Relaxed structures: R-3m PtCoO2(01-12) on F-43m CdTe(110)

7 cells of PtCoO2(01-12) on 4 of CdTe(110), with [4-1-3-1] along [1-1-2]; the film is strained by +4.1% and −4.7% in the plane and +0.7% along its normal. The learned potential PET-MAD placed the film on the substrate, for up to three pairs of terminations. DFT then relaxed up to 6 Å on each side of the interface, with the rest of the substrate held and the rest of the film rigid, and the same atoms of each slab alone.

The interface (40 Cd, 35 Co, 70 O, 35 Pt and 40 Te atoms), relaxed in r2SCAN+rVV10:
220
Lattice="4.6152 6.5269 0 -13.8457 6.5269 0 0 0 48" pbc="T T F"
Te -9.233 5.041 7.368
Te -4.618 5.041 7.368
Te -0.002 5.041 7.368
Te -9.233 11.568 7.368
Cd -6.927 3.733 8.175
Cd -2.311 3.733 8.175
Cd 2.304 3.733 8.175
Cd -6.927 10.26 8.175
Cd -9.232 6.459 9.788
Cd -4.616 6.459 9.788
Cd -0.001 6.459 9.788
Cd -9.232 12.986 9.788
Te -2.31 1.579 9.916
Te -11.541 8.105 9.916
Te -6.926 8.105 9.916
Te -2.31 8.105 9.916
Cd -6.923 3.263 12.179
Cd -2.308 3.264 12.179
Cd 2.308 3.264 12.179
Te -9.23 4.895 12.179
Te -4.615 4.895 12.179
Te 0 4.895 12.179
Cd -6.923 9.79 12.179
Te -9.23 11.422 12.179
Cd 0 0 14.486
Te -2.308 1.632 14.486
Cd -9.23 6.527 14.486
Cd -4.615 6.527 14.486
Cd 0 6.527 14.486
Te -11.538 8.159 14.486
Te -6.923 8.159 14.486
Te -2.308 8.159 14.486
Cd -6.923 3.264 16.794
Cd -2.308 3.264 16.794
Cd 2.308 3.264 16.794
Te -9.23 4.895 16.794
Te -4.615 4.895 16.794
Te 0 4.895 16.794
Cd -6.923 9.79 16.794
Te -9.23 11.422 16.794
Cd 0 0 19.102
Te -2.308 1.632 19.102
Cd -9.23 6.527 19.102
Cd -4.615 6.527 19.102
Cd 0 6.527 19.102
Te -11.538 8.159 19.102
Te -6.923 8.159 19.102
Te -2.308 8.159 19.102
Cd -6.923 3.263 21.409
Cd -2.308 3.264 21.409
Cd 2.308 3.263 21.409
Te -9.23 4.895 21.409
Te -4.615 4.895 21.409
Te 0 4.895 21.409
Cd -6.923 9.79 21.409
Te -9.23 11.422 21.409
Cd 0 0 23.717
Te -2.308 1.632 23.717
Cd -9.23 6.527 23.717
Cd -4.615 6.527 23.717
Cd 0 6.527 23.717
Te -11.538 8.159 23.717
Te -6.923 8.159 23.717
Te -2.308 8.159 23.717
Cd 2.311 3.367 25.919
Te -0.158 4.714 25.883
Cd -2.522 3.179 26.036
Cd -6.907 3.437 25.96
Te -9.281 4.917 26.035
Te -9.176 11.413 26.049
Te -4.566 5.09 26.099
Cd -6.921 9.721 26.096
Cd -3.853 7.07 27.962
Te 1.877 7.768 28.003
Cd -9.285 6.826 28.089
Te -1.476 8.466 28.205
Te -11.73 8.396 28.279
Cd 4.465 6.482 28.374
Te -6.659 7.985 28.355
Cd -0.047 5.553 28.524
O -2.306 3.641 30.129
O -8.922 5.494 30.129
O -10.239 11.102 30.092
O -3.018 6.384 30.162
O -9.493 8.252 30.201
O -3.704 9.231 30.185
O -1.569 0.75 30.367
Co -2.971 1.959 30.608
Co -10.928 9.412 30.612
Pt -0.445 3.861 30.72
Co -3.664 4.751 30.717
Co -4.371 7.596 30.739
Pt -1.813 9.482 30.683
Co -5.006 10.395 30.73
Pt -8.376 11.348 30.723
Pt -7.048 5.708 30.775
Co 2.279 5.677 30.769
Pt -1.122 6.64 30.761
Co -10.259 6.658 30.759
Pt -7.667 8.579 30.817
Pt 0.269 1.056 30.901
O -4.465 3.115 31.175
O 1.483 4.037 31.222
O -5.137 5.931 31.247
O 0.816 6.874 31.241
O -6.457 11.561 31.245
O -11.66 7.819 31.293
O -5.763 8.779 31.306
O -2.567 2.115 32.508
O -3.225 4.888 32.519
O -3.87 7.689 32.536
O -10.454 9.578 32.502
O -4.532 10.506 32.528
O 2.715 5.811 32.563
O -9.794 6.761 32.557
Co -3.971 3.252 33.03
Pt -0.688 2.362 33.094
Pt -7.252 4.185 33.058
Co 1.967 4.183 33.052
Co -10.56 5.137 33.066
Pt -1.338 5.134 33.081
Co -4.625 6.056 33.056
Pt -7.917 6.999 33.098
Co 1.308 7.003 33.053
Co -11.196 7.947 33.073
Pt -1.99 7.928 33.07
Co -5.269 8.872 33.083
Pt -8.579 9.794 33.081
Pt -9.243 12.571 33.118
O 1.22 2.566 33.613
O -5.373 4.424 33.603
O 0.554 5.364 33.61
O -11.961 6.304 33.62
O -6.025 7.235 33.616
O -0.101 8.16 33.603
O -6.685 10.03 33.615
O -3.456 3.387 34.864
O 2.478 4.32 34.877
O -10.046 5.253 34.883
O -4.114 6.184 34.878
O 1.819 7.119 34.877
O -10.706 8.054 34.892
O -4.771 8.984 34.894
Pt -0.905 0.824 35.421
Co 1.731 2.689 35.422
Pt -1.564 3.621 35.421
Co -4.862 4.553 35.422
Pt -8.157 5.486 35.421
Co 1.072 5.486 35.422
Co -11.455 6.418 35.422
Pt -2.223 6.418 35.421
Co -5.521 7.351 35.422
Pt -8.816 8.283 35.421
Co 0.413 8.283 35.422
Pt -2.883 9.215 35.421
Co -6.181 10.148 35.422
Pt -9.476 11.08 35.421
O -5.608 2.92 35.96
O 0.326 3.853 35.96
O -6.267 5.718 35.96
O -0.333 6.65 35.96
O -12.86 7.582 35.96
O -6.926 8.515 35.96
O -7.586 11.312 35.96
O -3.688 1.874 37.223
O -4.348 4.671 37.223
O 1.586 5.603 37.223
O -10.941 6.535 37.223
O -5.007 7.468 37.223
O -11.6 9.333 37.223
O -5.666 10.265 37.223
Pt -1.792 2.103 37.737
Pt -8.385 3.968 37.737
Pt -2.451 4.9 37.737
Pt 3.483 5.833 37.737
Pt -9.044 6.765 37.737
Pt -3.111 7.698 37.737
Pt -9.704 9.562 37.737
Co -5.086 3.038 37.781
Co 0.847 3.971 37.781
Co -5.746 5.836 37.781
Co 0.188 6.768 37.781
Co -12.339 7.7 37.781
Co -6.405 8.633 37.781
Co -7.064 11.43 37.781
O 0.101 2.335 38.303
O -6.492 4.2 38.303
O -0.558 5.132 38.303
O -7.151 6.997 38.303
O -1.217 7.929 38.303
O -7.81 9.794 38.303
O -8.47 12.591 38.303
O -4.585 3.149 39.608
O 1.349 4.081 39.608
O -5.244 5.946 39.608
O 0.69 6.878 39.608
O -11.838 7.811 39.608
O -5.904 8.743 39.608
O -6.563 11.54 39.608
Pt -2.656 3.373 40.048
Pt -9.249 5.238 40.048
Pt -3.315 6.17 40.048
Pt 2.619 7.102 40.048
Pt -9.908 8.035 40.048
Pt -3.974 8.967 40.048
Pt -10.568 10.832 40.048
Co 0.525 2.438 40.102
Co -6.068 4.303 40.102
Co -0.134 5.235 40.102
Co -12.662 6.168 40.102
Co -6.728 7.1 40.102
Co -0.794 8.032 40.102
Co -7.387 9.897 40.102
O -0.156 0.816 40.642
O -0.815 3.613 40.642
O -7.409 5.478 40.642
O -1.475 6.41 40.642
O -8.068 8.275 40.642
O -2.134 9.207 40.642
O -8.727 11.072 40.642

The strained slab of R-3m PtCoO2(01-12) alone (35 Co, 70 O and 35 Pt atoms), relaxed in r2SCAN+rVV10:
140
Lattice="4.6152 6.5269 0 -13.8457 6.5269 0 0 0 24" pbc="T T F"
O -1.612 0.846 6.773
O -2.272 3.644 6.773
O -8.865 5.508 6.773
O -2.931 6.441 6.773
O -9.524 8.306 6.773
O -3.59 9.238 6.773
O -10.184 11.103 6.773
Co -2.952 2.021 7.311
Co -3.612 4.818 7.311
Co 2.322 5.751 7.311
Co -10.205 6.683 7.311
Co -4.271 7.616 7.311
Co -10.864 9.48 7.311
Co -4.93 10.413 7.311
Pt 0.227 1.097 7.38
Pt -0.433 3.894 7.38
Pt -7.026 5.759 7.38
Pt -1.092 6.691 7.38
Pt -7.685 8.556 7.38
Pt -1.751 9.489 7.38
Pt -8.344 11.353 7.38
O -4.429 3.178 7.821
O 1.505 4.111 7.821
O -5.088 5.976 7.821
O 0.845 6.908 7.821
O -11.681 7.84 7.821
O -5.748 8.773 7.821
O -6.407 11.57 7.821
O -2.532 2.126 9.121
O -3.191 4.923 9.121
O 2.742 5.856 9.121
O -9.785 6.788 9.12
O -3.851 7.721 9.121
O -10.444 9.585 9.121
O -4.51 10.518 9.121
Co -3.942 3.291 9.636
Co 1.992 4.223 9.636
Co -10.535 5.155 9.636
Co -4.601 6.088 9.636
Co 1.333 7.02 9.636
Co -11.194 7.952 9.636
Co -5.261 8.885 9.636
Pt -0.65 2.362 9.68
Pt -7.243 4.227 9.68
Pt -1.309 5.159 9.68
Pt -7.902 7.024 9.68
Pt -1.968 7.957 9.68
Pt -8.562 9.821 9.68
Pt -9.221 12.619 9.68
O 1.243 2.592 10.194
O -5.35 4.457 10.194
O 0.584 5.39 10.194
O -11.943 6.322 10.194
O -6.009 7.255 10.194
O -0.075 8.187 10.194
O -6.669 10.052 10.194
O -3.428 3.41 11.462
O 2.506 4.343 11.462
O -10.021 5.275 11.462
O -4.087 6.207 11.462
O 1.847 7.14 11.462
O -10.68 8.072 11.462
O -4.747 9.005 11.462
Pt -0.877 0.845 12.001
Co 1.759 2.71 12.001
Pt -1.536 3.643 12.001
Co -4.834 4.575 12.001
Pt -8.129 5.507 12.001
Co 1.1 5.508 12.001
Co -11.427 6.44 12.001
Pt -2.195 6.44 12.001
Co -5.493 7.372 12.001
Pt -8.789 8.305 12.001
Co 0.441 8.305 12.001
Pt -2.855 9.237 12.001
Co -6.153 10.17 12.001
Pt -9.448 11.102 12.001
O -5.58 2.942 12.54
O 0.354 3.874 12.54
O -6.239 5.739 12.54
O -0.305 6.672 12.54
O -12.832 7.604 12.54
O -6.898 8.537 12.54
O -7.558 11.334 12.54
O -3.66 1.895 13.803
O -4.32 4.692 13.803
O 1.614 5.625 13.803
O -10.913 6.557 13.803
O -4.979 7.49 13.803
O -11.572 9.354 13.803
O -5.638 10.287 13.803
Pt -1.764 2.125 14.316
Pt -8.357 3.99 14.316
Pt -2.423 4.922 14.316
Pt 3.511 5.854 14.316
Pt -9.016 6.787 14.316
Pt -3.082 7.719 14.316
Pt -9.676 9.584 14.316
Co -5.058 3.06 14.36
Co 0.876 3.992 14.36
Co -5.718 5.857 14.36
Co 0.216 6.79 14.36
Co -12.311 7.722 14.36
Co -6.377 8.655 14.36
Co -7.036 11.452 14.36
O 0.129 2.357 14.883
O -6.464 4.221 14.883
O -0.53 5.154 14.883
O -7.123 7.019 14.883
O -1.189 7.951 14.883
O -7.782 9.816 14.883
O -8.442 12.613 14.883
O -4.557 3.171 16.188
O 1.377 4.103 16.188
O -5.216 5.968 16.188
O 0.717 6.9 16.188
O -11.81 7.832 16.188
O -5.876 8.765 16.188
O -6.535 11.562 16.188
Pt -2.628 3.394 16.628
Pt -9.221 5.259 16.628
Pt -3.287 6.192 16.628
Pt 2.647 7.124 16.628
Pt -9.88 8.056 16.628
Pt -3.946 8.989 16.628
Pt -10.539 10.854 16.628
Co 0.553 2.459 16.681
Co -6.04 4.324 16.681
Co -0.106 5.257 16.681
Co -12.633 6.189 16.681
Co -6.7 7.122 16.681
Co -0.766 8.054 16.681
Co -7.359 9.919 16.681
O -0.128 0.837 17.222
O -0.787 3.635 17.222
O -7.381 5.5 17.222
O -1.447 6.432 17.222
O -8.04 8.297 17.222
O -2.106 9.229 17.222
O -8.699 11.094 17.222
